Relaxed crystal structures

Li4NiNCl2 (Immm), relaxed in r2SCAN:
{"group": "Immm", "cell": {"a": 3.472, "b": 6.037, "c": 11.804}, "sites": [["Li", "8l", 0, 0.276, 0.372], ["Ni", "2a", 0, 0, 0], ["N", "2b", 0, 0.5, 0.5], ["Cl", "4j", 0.5, 0, 0.3104]]}

Li3NiNCl (Pmmm), relaxed in r2SCAN:
{"group": "Pmmm", "cell": {"a": 3.435, "b": 3.447, "c": 7.903}, "sites": [["Li", "1a", 0, 0, 0], ["Li", "2s", 0.5, 0, 0.3586], ["Ni", "1g", 0, 0.5, 0.5], ["N", "1c", 0, 0, 0.5], ["Cl", "1f", 0.5, 0.5, 0]]}

Li3NiNCl (Pmmm), relaxed in r2SCAN:
{"group": "Pmmm", "cell": {"a": 3.437, "b": 3.468, "c": 7.086}, "sites": [["Li", "1e", 0, 0.5, 0], ["Li", "2s", 0.5, 0, 0.3411], ["Ni", "1g", 0, 0.5, 0.5], ["N", "1c", 0, 0, 0.5], ["Cl", "1b", 0.5, 0, 0]]}

Li3NiNCl (Pmm2), relaxed in r2SCAN:
{"group": "Pmm2", "cell": {"a": 3.43, "b": 3.463, "c": 7.109}, "sites": [["Li", "1b", 0, 0.5, 0.11], ["Li", "1c", 0.5, 0, 0.3567], ["Li", "1c", 0.5, 0, 0.6773], ["Ni", "1b", 0, 0.5, 0.498], ["N", "1a", 0, 0, 0.5057], ["Cl", "1c", 0.5, 0, 0.0208]]}

Li2NiN (P6/mmm), relaxed in PBEsol:
{"group": "P6/mmm", "cell": {"a": 3.769, "c": 3.455}, "sites": [["Li", "2c", "1/3", "2/3", 0], ["Ni", "1b", 0, 0, 0.5], ["N", "1a", 0, 0, 0]]}

Li2NiN (P-3m1), relaxed in r2SCAN:
{"group": "P-3m1", "cell": {"a": 3.763, "c": 3.475}, "sites": [["Li", "2d", "1/3", "2/3", 0.1238], ["Ni", "1b", 0, 0, 0.5], ["N", "1a", 0, 0, 0]]}

Li3NiNCl (Imm2), relaxed in r2SCAN:
{"group": "Imm2", "cell": {"a": 3.476, "b": 4.017, "c": 13.876}, "sites": [["N", "2a", 0, 0, 0], ["Ni", "2b", 0, 0.5, 0.499], ["Li", "2b", 0, 0.5, -0.012], ["Li", "2a", 0, 0, 0.1452], ["Li", "2a", 0, 0, 0.8545], ["Cl", "2b", 0, 0.5, 0.7627]]}

Li3NiNCl (Imm2), relaxed in PBEsol:
{"group": "Imm2", "cell": {"a": 3.464, "b": 4.011, "c": 13.795}, "sites": [["N", "2a", 0, 0, 0], ["Ni", "2b", 0, 0.5, 0.4991], ["Li", "2b", 0, 0.5, -0.0129], ["Li", "2a", 0, 0, 0.1457], ["Li", "2a", 0, 0, 0.8539], ["Cl", "2b", 0, 0.5, 0.7634]]}

Li3NiNCl (P-6m2), relaxed in r2SCAN:
{"group": "P-6m2", "cell": {"a": 6.675, "c": 3.438}, "sites": [["Li", "3j", 0.1674, 0.8326, 0], ["Ni", "1b", 0, 0, 0.5], ["N", "1a", 0, 0, 0], ["Cl", "1d", "1/3", "2/3", 0.5]]}

Li2NiNCl (P4/mmm), relaxed in r2SCAN:
{"group": "P4/mmm", "cell": {"a": 4.453, "c": 3.454}, "sites": [["N", "1a", 0, 0, 0], ["Ni", "1b", 0, 0, 0.5], ["Li", "2f", 0, 0.5, 0], ["Cl", "1d", 0.5, 0.5, 0.5]]}
